Relaxed structures from a DFT study of these cases:
- W on In's site with added H near the interface of amorphous HfO2 on amorphous In3GaZn2O8
- W on In's site near the interface of amorphous HfO2 on amorphous In3GaZn2O8

They can include metastable forms and reference structures, such as a clean host or a free molecule. Learned potentials proposed many of the starting structures, and made any amorphous part.

A periodic cell (Ga10HHf40In29O160WZn20, charge +4), relaxed in r2SCAN:
261
Lattice="11 0 0 0 11 0 0 0 26.6804" pbc="T T T"
O 7.902 0.955 0
In 1.726 9.232 0.248
O 4.35 5.71 0.348
O 5.079 10.984 0.511
Ga 0.842 4.061 0.729
O 3.462 8.236 0.752
In 9.644 1.809 0.926
O 10.514 5.38 0.917
Zn 5.062 1.858 1.023
O 0.403 7.769 1.154
O 6.986 5.284 1.449
Zn 6.926 7.388 1.437
O 7.423 9.616 1.485
O 8.862 7.322 1.746
In 9.634 9.376 1.779
In 1.892 0.935 1.937
O 0.58 2.6 1.913
In 4.877 9.476 1.946
O 0.72 10.193 1.913
O 1.946 5.015 1.995
In 3.658 6.488 2.118
Zn 7.216 0.415 2.175
In 8.874 5.202 2.31
O 3.568 2.149 2.368
Zn 5.866 4.097 2.421
Ga 0.731 6.415 2.406
O 9.24 0.386 2.453
O 6.362 2.245 2.519
O 9.134 3.16 2.791
O 5.392 7.581 2.788
O 3.154 10.406 2.939
Zn 2.996 3.76 3.248
O 2.112 7.267 3.358
O 4.579 4.989 3.528
O 5.814 10.68 3.536
Zn 4.304 0.883 3.747
O 10.538 5.787 3.673
In 1.59 9.212 3.679
Zn 7.707 2.387 3.914
O 10.315 9.078 3.918
In 10.985 3.412 3.952
O 0.698 1.296 4.239
O 7.923 5.568 4.27
In 9.986 0.129 4.449
In 9.248 7.345 4.542
In 5.826 6.52 4.63
O 1.885 3.805 4.837
O 8.04 0.654 4.9
O 7.307 8.025 4.97
In 6.662 9.899 5.277
O 3.572 1.369 5.433
O 7.071 3.065 5.67
O 9.819 3.576 5.715
O 3.955 6.9 5.768
O 1.911 9.265 5.774
Ga 8.132 4.587 5.858
In 1.593 1.262 6.133
In 2.738 5.216 6.084
O 6.366 5.449 6.401
O 4.808 9.692 6.446
O 10.706 0.064 6.51
O 9.982 7.769 6.472
Ga 3.402 8.462 6.542
Ga 4.322 0.443 6.822
In 7.725 1.391 6.846
Zn 0.263 9.164 6.797
Zn 5.521 3.573 6.872
O 7.533 10.318 7.165
O 1.1 5.529 7.307
O 5.663 1.526 7.391
O 3.867 4.27 7.542
In 10.721 3.996 7.601
O 8.806 5.141 7.587
O 2.802 0.418 7.847
O 0.85 2.247 7.909
Ga 9.25 6.92 7.865
Zn 6.313 6.305 8.021
O 8.896 2.107 8.362
O 2.931 8.102 8.362
In 10.432 0.597 8.558
Zn 1.573 6.667 8.746
O 7.707 7.507 8.702
O 0.534 9.657 8.78
O 6.279 3.719 8.95
In 7.263 9.561 9.025
O 10.569 6.999 9.222
Zn 5.715 1.812 9.334
Zn 2.161 2.041 9.343
In 2.542 10.001 9.355
In 8.202 3.778 9.572
In 4.313 4.505 9.61
O 10.251 4.322 9.74
O 5.479 6.342 9.733
O 9.182 10.087 9.717
O 4.008 2.448 9.872
O 6.668 0.366 10.084
Ga 10.469 8.737 10.058
O 2.712 5.951 10.228
O 4.327 9.557 10.383
O 10.524 1.126 10.578
In 4.008 7.559 10.593
O 2.264 0.52 10.72
Ga 9.961 6.004 10.798
In 8.519 0.686 11.134
O 1.697 3.1 11.089
O 8.178 5.355 11.139
O 1.088 8.147 11.127
O 6.779 9.014 11.059
In 7.064 7.035 11.188
O 9.337 7.799 11.3
O 8.467 2.771 11.503
In 10.651 3.049 11.515
Ga 5.583 10.4 11.536
In 3.568 2 11.909
Zn 0.86 0.438 12.013
O 4.053 4.211 11.974
In 2.053 4.933 12.014
O 10.918 5.246 12.167
O 5.448 1.12 12.34
O 5.179 6.918 12.4
O 2.805 9.341 12.735
Zn 8.08 4.149 12.872
O 0.066 9.83 12.921
O 8.054 10.776 12.924
W 1.325 8.372 12.952
In 9.062 8.906 13.096
O 10.786 1.67 13.169
Ga 4.956 5.23 13.193
O 2.135 6.653 13.353
O 2.52 1.114 13.506
O 5.332 9.938 13.496
O 6.391 4.245 13.705
O 10.689 7.531 13.785
O 7.65 7.577 13.8
O 1.339 4.032 13.911
Zn 5.798 8.108 13.935
Zn 3.426 10.468 14.245
Hf 6.357 0.539 14.254
O 9.266 4.561 14.328
Hf 0.022 5.61 14.392
H 0.44 10.432 14.532
Zn 9.694 1.014 14.661
Hf 1.224 2.225 14.678
O 4.263 5.391 14.911
O 1.842 8.614 14.932
O 5.129 1.999 15.069
O 8.087 0.444 15.369
O 0.384 10.934 15.368
Zn 8.203 6.761 15.48
Hf 3.053 7.023 15.494
O 4.798 8.105 15.58
O 10.493 2.519 15.695
Hf 5.778 3.945 15.72
O 1.466 5.848 15.945
O 3.068 10.739 16.146
O 5.801 10.814 16.111
O 2.448 2.425 16.245
O 9.945 6 16.189
O 7.465 2.827 16.255
O 6.931 5.484 16.334
Hf 9.207 3.932 16.433
Hf 4.29 1.249 16.846
Hf 1.402 9.666 16.797
O 7.619 8.022 16.933
Hf 5.767 8.992 17.171
Hf 7.773 0.959 17.32
O 4.675 3.453 17.308
O 2.53 7.893 17.358
O 10.79 8.306 17.39
O 0.068 4.17 17.62
Hf 0.551 6.397 17.729
O 9.463 10.731 17.657
Hf 1.955 3.354 17.945
O 9.18 2.133 18.225
O 8.577 4.696 18.194
O 5.921 1.317 18.273
Hf 7.028 6.067 18.328
Hf 9.002 8.848 18.316
O 5.282 7.429 18.364
O 4.451 9.96 18.479
O 7.185 10.064 18.471
O 1.299 10.707 18.486
O 3.336 1.932 18.669
O 2.133 5.209 18.734
O 0.843 2.156 19.113
Hf 10.446 0.59 19.256
O 5.951 4.865 19.338
Hf 5.225 3.04 19.434
Hf 3.6 8.176 19.418
Hf 9.987 3.707 19.456
O 10.62 5.899 19.528
O 8.299 7.234 19.453
O 1.465 7.736 19.753
O 9.998 9.511 19.968
Hf 5.88 10.73 20.031
Hf 2.487 0.7 20.104
O 6.807 2.45 20.481
O 4.496 1.052 20.717
O 9.778 1.962 20.701
O 8.661 4.542 20.734
Hf 1.495 5.801 20.678
O 3.609 6.589 20.658
O 2.692 9.73 20.741
O 5.053 9.054 20.876
O 0.609 0.207 21.005
O 0.45 4.005 21.03
O 4.277 3.7 21.132
Hf 9.247 6.385 21.159
Hf 0.675 9.09 21.206
O 7.313 10.665 21.368
O 2.275 1.946 21.718
O 0.073 6.991 21.89
Hf 7.464 3.474 21.996
Hf 0.286 2.153 22.087
O 7.977 7.639 22.091
Hf 4.394 5.496 22.219
O 6.404 5.199 22.398
O 2.249 5.644 22.548
Hf 3.888 9.131 22.599
Hf 4.136 2.156 22.65
Hf 8.17 9.549 22.681
O 1.944 8.568 22.826
O 10.185 9.409 22.791
O 4.189 0.026 23.109
O 8.856 5.402 23.102
O 6.178 2.352 23.252
O 8.886 2.619 23.275
O 4.795 7.371 23.273
O 4.025 4.054 23.619
O 0.582 0.667 23.719
O 0.437 3.251 23.811
Hf 7.248 6.592 23.817
Hf 1.348 6.869 23.845
O 7.257 8.649 24.287
O 8.602 10.924 24.282
Hf 9.723 4.195 24.534
O 3.209 1.829 24.553
Hf 7.502 1.712 24.696
Hf 10.495 10.243 24.692
O 6.128 0.183 24.924
O 10.923 5.905 24.914
O 3.729 9.185 24.867
O 5.747 5.789 25.005
O 2.796 6.295 25.074
Hf 4.125 0.109 25.249
O 0.57 8.487 25.25
Hf 1.178 1.885 25.255
O 8.06 3.505 25.512
O 8.385 6.282 25.542
Hf 3.868 4.299 25.593
Hf 4.479 7.368 25.601
Hf 7.269 9.873 26.082
O 10.851 0.551 26.206
O 10.608 3.115 26.192
O 9.283 9.123 26.243
O 5.324 3.13 26.316
O 2.183 3.486 26.287
Zn 6.774 4.699 26.302
Hf 10.042 7.092 26.355
O 2.389 0.293 26.505
O 6.025 8.276 26.59

A periodic cell (Ga10HHf40In29O160WZn20, charge +3, net moment 1 μB), relaxed in r2SCAN:
261
Lattice="11 0 0 0 11 0 0 0 26.6804" pbc="T T T"
In 1.727 9.23 0.25
O 4.347 5.707 0.339
O 5.084 10.972 0.497
Ga 0.837 4.06 0.728
O 3.466 8.231 0.741
In 9.635 1.808 0.926
O 10.511 5.374 0.908
Zn 5.069 1.846 1.024
O 0.409 7.759 1.14
O 6.983 5.275 1.443
Zn 6.919 7.377 1.418
O 7.422 9.616 1.479
O 8.862 7.313 1.661
In 9.63 9.368 1.778
O 0.574 2.595 1.901
In 4.874 9.472 1.944
O 0.717 10.184 1.907
In 1.882 0.931 1.954
O 1.943 5.011 1.993
In 3.659 6.48 2.113
Zn 7.223 0.398 2.215
In 8.874 5.212 2.308
O 9.243 0.38 2.449
O 3.569 2.142 2.361
Zn 5.873 4.086 2.428
Ga 0.733 6.416 2.402
O 6.369 2.234 2.513
O 9.131 3.164 2.775
O 5.396 7.575 2.769
O 3.153 10.399 2.932
Zn 2.998 3.752 3.252
O 2.116 7.269 3.347
O 4.578 4.984 3.515
O 5.81 10.668 3.534
Zn 4.305 0.878 3.746
O 10.531 5.802 3.667
In 1.587 9.211 3.687
Zn 7.714 2.395 3.916
In 10.979 3.4 3.949
O 10.306 9.063 3.904
O 0.706 1.281 4.22
O 7.92 5.569 4.262
In 9.989 0.116 4.456
In 5.825 6.522 4.623
In 9.256 7.34 4.583
O 1.878 3.791 4.834
O 8.04 0.656 4.892
O 7.307 8.027 4.956
In 6.662 9.899 5.287
O 3.579 1.372 5.429
O 7.066 3.07 5.663
O 9.813 3.58 5.707
O 3.96 6.897 5.755
O 1.91 9.252 5.774
Ga 8.127 4.592 5.859
In 1.597 1.286 6.127
In 2.73 5.216 6.08
O 6.366 5.456 6.397
O 4.807 9.692 6.446
O 10.719 0.068 6.506
O 9.966 7.797 6.503
Ga 3.406 8.454 6.543
Ga 4.327 0.445 6.821
In 7.729 1.397 6.844
Zn 0.278 9.17 6.822
Zn 5.517 3.576 6.868
O 7.54 10.323 7.168
O 1.086 5.537 7.291
O 5.667 1.532 7.391
O 3.86 4.267 7.534
In 10.716 3.997 7.602
O 8.804 5.147 7.588
O 2.807 0.429 7.847
O 0.855 2.254 7.914
Ga 9.235 6.924 7.886
Zn 6.271 6.329 8.005
O 8.903 2.123 8.358
O 2.926 8.095 8.359
In 10.433 0.603 8.555
Zn 1.567 6.663 8.739
O 7.683 7.506 8.734
O 0.549 9.668 8.797
O 6.271 3.736 8.951
In 7.249 9.579 9.035
O 10.567 7.003 9.226
Zn 5.714 1.826 9.331
Zn 2.165 2.034 9.348
In 2.573 10.002 9.346
In 8.197 3.786 9.575
In 4.297 4.509 9.602
O 10.251 4.33 9.748
O 5.439 6.363 9.719
O 9.181 10.092 9.71
O 4.007 2.452 9.881
O 6.667 0.382 10.092
Ga 10.471 8.744 10.057
O 2.689 5.934 10.232
O 4.38 9.547 10.357
O 10.529 1.127 10.579
In 3.965 7.559 10.632
O 2.285 0.506 10.729
Ga 9.964 6.005 10.807
In 8.519 0.693 11.135
O 1.698 3.084 11.11
O 8.173 5.365 11.148
In 7.046 7.046 11.1
O 1.087 8.117 11.136
O 6.848 9.05 11.129
O 9.346 7.8 11.297
O 8.469 2.779 11.51
In 10.648 3.05 11.514
Ga 5.589 10.404 11.541
In 3.57 1.996 11.918
Zn 0.863 0.436 12.002
O 4.053 4.208 11.991
In 2.053 4.924 12.027
O 10.917 5.242 12.181
O 5.454 1.122 12.356
O 5.198 6.916 12.401
O 2.827 9.297 12.726
Zn 8.083 4.169 12.872
O 0.075 9.828 12.919
W 1.315 8.367 12.951
O 8.094 10.826 12.961
In 9.037 8.911 13.071
O 10.79 1.663 13.168
Ga 4.973 5.229 13.192
O 2.125 6.638 13.384
O 2.52 1.097 13.518
O 5.336 9.94 13.509
O 6.398 4.236 13.721
O 10.689 7.532 13.79
O 1.335 4.021 13.928
O 7.664 7.607 13.864
Zn 5.808 8.105 13.931
Zn 3.422 10.446 14.241
Hf 6.355 0.542 14.262
O 9.27 4.567 14.34
Hf 0.033 5.614 14.395
H 0.432 10.422 14.535
Zn 9.672 0.996 14.629
Hf 1.211 2.208 14.68
O 4.271 5.391 14.913
O 1.849 8.62 14.935
O 5.132 2.003 15.083
O 8.077 0.452 15.395
O 0.372 10.923 15.371
Zn 8.223 6.768 15.502
Hf 3.056 7.019 15.485
O 4.799 8.103 15.584
O 10.476 2.499 15.694
Hf 5.777 3.953 15.729
O 1.477 5.843 15.958
O 3.065 10.736 16.15
O 5.79 10.812 16.119
O 2.439 2.412 16.248
O 9.959 6.003 16.199
O 7.462 2.838 16.276
O 6.927 5.494 16.341
Hf 9.215 3.928 16.428
Hf 4.284 1.246 16.844
Hf 1.401 9.665 16.794
O 7.616 8.017 16.96
Hf 5.767 8.99 17.171
Hf 7.772 0.968 17.333
O 4.655 3.461 17.312
O 2.525 7.892 17.362
O 10.787 8.308 17.397
O 0.075 4.164 17.617
Hf 0.557 6.402 17.729
O 9.463 10.734 17.668
Hf 1.965 3.356 17.942
O 9.186 2.135 18.233
O 8.585 4.701 18.19
O 5.915 1.321 18.276
Hf 7.036 6.069 18.33
Hf 9.001 8.853 18.324
O 5.279 7.43 18.37
O 4.45 9.959 18.483
O 7.184 10.07 18.477
O 1.298 10.708 18.488
O 3.336 1.929 18.672
O 2.136 5.209 18.741
O 0.849 2.16 19.116
Hf 10.45 0.593 19.257
O 5.952 4.865 19.332
Hf 5.222 3.043 19.433
Hf 3.598 8.177 19.413
Hf 9.994 3.709 19.453
O 10.624 5.896 19.528
O 8.306 7.235 19.461
O 1.463 7.736 19.756
O 9.996 9.514 19.978
Hf 5.877 10.731 20.031
Hf 2.487 0.702 20.106
O 6.806 2.455 20.478
O 4.496 1.055 20.719
O 9.78 1.964 20.703
O 8.659 4.541 20.724
Hf 1.496 5.801 20.679
O 3.609 6.593 20.66
O 2.693 9.731 20.741
O 5.055 9.055 20.877
O 0.61 0.207 21.008
O 0.448 4.008 21.035
O 4.272 3.704 21.129
Hf 9.251 6.381 21.159
Hf 0.676 9.091 21.208
O 7.312 10.668 21.367
O 2.274 1.949 21.719
O 0.074 6.99 21.891
Hf 7.468 3.478 21.993
Hf 0.285 2.155 22.092
O 7.981 7.637 22.088
Hf 4.392 5.498 22.219
O 6.402 5.2 22.391
O 2.249 5.644 22.548
Hf 4.136 2.157 22.649
Hf 3.888 9.131 22.599
Hf 8.175 9.548 22.675
O 1.946 8.567 22.824
O 10.19 9.406 22.79
O 4.182 0.028 23.105
O 8.852 5.394 23.09
O 6.178 2.354 23.244
O 8.89 2.619 23.269
O 4.799 7.37 23.27
O 4.024 4.054 23.616
O 0.582 0.67 23.719
O 0.437 3.253 23.811
Hf 7.245 6.593 23.812
Hf 1.344 6.87 23.847
O 7.259 8.652 24.278
O 8.604 10.927 24.268
Hf 9.721 4.199 24.535
O 3.21 1.832 24.552
Hf 7.504 1.709 24.688
Hf 10.494 10.242 24.693
O 6.126 0.184 24.911
O 10.92 5.903 24.91
O 3.732 9.184 24.859
O 5.745 5.785 24.998
O 2.795 6.294 25.067
Hf 4.122 0.108 25.247
O 0.572 8.49 25.244
Hf 1.175 1.883 25.259
O 8.052 3.506 25.499
O 8.385 6.272 25.521
Hf 3.866 4.293 25.591
Hf 4.478 7.366 25.598
Hf 7.265 9.881 26.08
O 10.849 0.548 26.204
O 10.601 3.11 26.185
O 9.28 9.129 26.228
O 5.318 3.121 26.311
O 2.176 3.491 26.28
Zn 6.766 4.69 26.3
Hf 10.031 7.096 26.355
O 2.389 0.293 26.501
O 6.029 8.272 26.572
O 7.904 0.954 26.661

A periodic cell (Ga10HHf40In29O160WZn20, charge +2), relaxed in r2SCAN:
261
Lattice="11 0 0 0 11 0 0 0 26.6804" pbc="T T T"
O 4.364 5.741 0.332
In 1.747 9.251 0.284
O 5.089 0.018 0.554
Ga 0.836 4.082 0.765
O 3.497 8.255 0.75
O 10.527 5.4 0.933
In 9.638 1.823 0.97
Zn 5.087 1.894 1.088
O 0.442 7.772 1.146
O 7.003 5.3 1.445
Zn 6.931 7.402 1.436
O 7.447 9.645 1.488
O 8.88 7.345 1.6
In 9.639 9.394 1.823
O 0.587 2.606 1.93
O 0.724 10.19 1.944
In 1.885 0.937 2.007
O 1.955 5.033 2.019
In 4.876 9.496 1.979
In 3.682 6.494 2.12
Zn 7.229 0.41 2.256
In 8.893 5.267 2.332
O 3.571 2.152 2.398
Ga 0.755 6.45 2.428
O 9.243 0.405 2.525
Zn 5.951 4.115 2.5
O 6.398 2.252 2.568
O 9.129 3.195 2.763
O 5.411 7.598 2.787
O 3.152 10.402 2.975
Zn 3.025 3.776 3.28
O 2.147 7.306 3.342
O 4.596 5.005 3.505
O 5.827 10.681 3.566
O 10.537 5.888 3.689
Zn 4.32 0.885 3.778
In 1.587 9.224 3.759
O 10.31 9.075 3.933
Zn 7.78 2.364 3.974
In 10.972 3.392 3.953
O 7.917 5.627 4.229
O 0.682 1.272 4.263
In 9.978 0.1 4.568
In 5.811 6.576 4.667
In 9.286 7.36 4.7
O 1.86 3.797 4.824
O 7.33 8.076 4.948
O 8.05 0.657 5.017
In 6.67 9.93 5.348
O 3.553 1.368 5.429
O 9.803 3.658 5.644
O 7.094 3.057 5.672
Ga 8.106 4.633 5.824
O 3.897 6.872 5.768
O 1.892 9.153 5.837
In 2.633 5.226 6.12
In 1.588 1.389 6.169
O 6.347 5.468 6.341
O 4.769 9.678 6.4
O 10.764 0.078 6.588
O 9.969 7.97 6.582
Ga 3.411 8.418 6.603
Zn 5.5 3.55 6.721
Ga 4.263 0.415 6.834
In 7.632 1.413 7.022
Zn 0.362 9.228 7.009
O 0.983 5.554 7.316
O 7.455 10.333 7.256
O 5.562 1.552 7.409
O 3.815 4.114 7.371
O 8.83 5.364 7.43
In 10.558 4.001 7.65
O 2.705 0.361 7.797
O 0.879 2.342 7.924
Ga 9.227 7.08 7.948
O 9.12 2.317 8.097
Zn 6.614 6.006 8.14
O 2.938 8.079 8.452
In 10.408 0.65 8.596
O 6.435 4.027 8.707
Zn 1.466 6.633 8.803
O 7.661 7.561 8.813
O 0.531 9.671 9.006
In 6.971 9.627 9.105
Zn 5.401 1.325 9.418
Zn 2.132 2.101 9.363
In 4.435 4.418 9.366
O 10.502 7.072 9.366
In 2.694 10.007 9.419
O 4.907 10.407 9.606
O 7.267 1.255 9.704
In 8.072 3.36 9.747
O 5.448 6.331 9.732
O 10.054 4.278 9.785
O 8.989 10.092 9.757
O 3.999 2.488 9.892
O 2.765 5.59 9.946
Ga 10.291 8.849 10.213
In 3.858 7.32 10.534
O 10.445 1.159 10.587
O 2.321 0.566 10.694
Ga 9.81 5.904 10.797
O 1.588 3.011 11.131
O 6.432 8.989 11.092
O 8.043 5.307 11.216
In 6.971 7.029 11.181
O 1.474 7.292 11.185
In 8.481 0.642 11.27
O 9.219 7.79 11.434
O 3.34 9.083 11.447
Ga 5.006 10.112 11.598
O 8.504 2.735 11.778
In 10.61 2.982 11.767
In 2.008 4.904 11.822
Zn 0.869 0.4 11.913
In 3.51 1.992 11.954
O 0.302 9.483 11.986
O 3.932 4.088 12.117
O 5.305 0.891 12.229
O 10.858 5.198 12.165
O 5.107 6.774 12.446
W 1.333 8.139 12.758
Zn 8.018 4.225 12.945
O 7.788 10.671 12.908
O 10.694 1.284 13.2
Ga 4.914 5.103 13.228
In 8.902 8.842 13.243
O 2.175 6.35 13.425
O 2.486 0.932 13.494
O 5.1 9.812 13.6
O 10.922 7.477 13.683
O 6.338 4.117 13.778
O 7.537 7.4 13.822
O 1.088 3.702 13.854
Zn 5.703 7.983 13.954
Hf 6.259 0.42 14.198
O 2.426 8.677 14.165
Hf 0.125 5.414 14.327
O 9.286 4.482 14.364
Zn 3.335 10.417 14.367
H 9.686 9.546 14.628
Zn 9.753 0.401 14.781
Hf 1.071 1.878 14.754
O 4.279 5.273 14.987
O 5.125 1.932 15.102
Hf 3.07 6.879 15.316
O 7.966 0.491 15.366
O 0.549 10.849 15.446
Zn 8.211 6.7 15.508
O 10.344 2.283 15.726
O 4.801 7.936 15.673
Hf 5.759 3.893 15.782
O 1.541 5.628 15.878
O 10.032 6.01 16.09
O 5.724 10.713 16.106
O 2.404 2.283 16.219
O 3.056 10.604 16.296
O 7.445 2.849 16.383
Hf 9.251 3.839 16.386
O 6.88 5.482 16.35
Hf 4.257 1.164 16.85
Hf 1.269 9.738 16.902
O 2.214 7.831 16.966
O 7.619 7.988 16.976
Hf 5.761 8.936 17.175
Hf 7.778 0.972 17.313
O 4.54 3.428 17.324
O 10.706 8.294 17.434
O 0.1 4.12 17.544
Hf 0.568 6.391 17.569
O 9.492 10.746 17.669
Hf 2.018 3.349 17.868
O 8.667 4.747 18.129
O 5.903 1.302 18.268
O 9.171 2.136 18.29
Hf 7.083 6.037 18.32
Hf 8.98 8.863 18.368
O 5.296 7.426 18.453
O 4.49 9.94 18.543
O 7.193 10.082 18.481
O 1.261 10.716 18.607
O 3.317 1.889 18.682
O 2.153 5.207 18.69
O 0.848 2.21 19.119
Hf 10.427 0.642 19.298
O 5.996 4.791 19.27
Hf 5.2 3.015 19.436
Hf 10.054 3.748 19.418
O 10.702 5.949 19.465
O 8.318 7.233 19.48
Hf 3.761 8.234 19.599
O 1.633 7.829 19.778
O 10.001 9.535 20.016
Hf 5.915 10.8 20.034
Hf 2.469 0.756 20.17
O 6.801 2.389 20.474
Hf 1.557 5.846 20.611
O 4.496 1.079 20.747
O 9.776 2.041 20.735
O 8.662 4.571 20.665
O 3.698 6.537 20.666
O 2.734 9.828 20.855
O 0.447 4.076 21.044
O 5.091 9.091 20.97
O 0.587 0.271 21.061
Hf 9.312 6.389 21.132
O 4.325 3.717 21.157
Hf 0.717 9.136 21.217
O 7.347 10.664 21.368
O 2.28 2.014 21.768
O 0.13 7.046 21.84
Hf 7.52 3.456 21.944
Hf 0.279 2.23 22.125
O 8.046 7.639 22.089
Hf 4.431 5.514 22.267
O 6.451 5.192 22.393
O 2.27 5.667 22.519
Hf 4.158 2.192 22.684
Hf 3.894 9.201 22.697
Hf 8.224 9.548 22.677
O 10.235 9.423 22.817
O 1.967 8.6 22.867
O 8.925 5.402 23.057
O 4.204 0.098 23.168
O 6.216 2.371 23.24
O 8.925 2.642 23.274
O 4.8 7.405 23.293
O 4.044 4.072 23.647
O 0.597 0.715 23.752
Hf 7.311 6.586 23.804
Hf 1.372 6.872 23.829
O 0.452 3.303 23.853
O 7.308 8.65 24.279
O 8.629 10.939 24.271
O 3.229 1.886 24.613
Hf 9.725 4.252 24.57
Hf 7.538 1.724 24.687
Hf 10.525 10.266 24.714
O 6.151 0.208 24.949
O 10.967 5.928 24.93
O 3.772 9.237 24.896
O 5.791 5.818 24.997
O 2.827 6.315 25.053
Hf 4.146 0.168 25.314
Hf 1.175 1.917 25.294
O 0.602 8.517 25.265
O 8.046 3.524 25.496
O 8.457 6.235 25.489
Hf 3.859 4.308 25.618
Hf 4.514 7.385 25.6
Hf 7.305 9.897 26.089
O 10.862 0.571 26.237
O 10.597 3.132 26.219
O 9.31 9.157 26.236
O 2.172 3.526 26.316
Zn 6.759 4.695 26.317
O 5.313 3.148 26.352
Hf 10.066 7.132 26.369
O 2.399 0.317 26.544
O 6.061 8.299 26.577
O 7.936 0.972 26.669
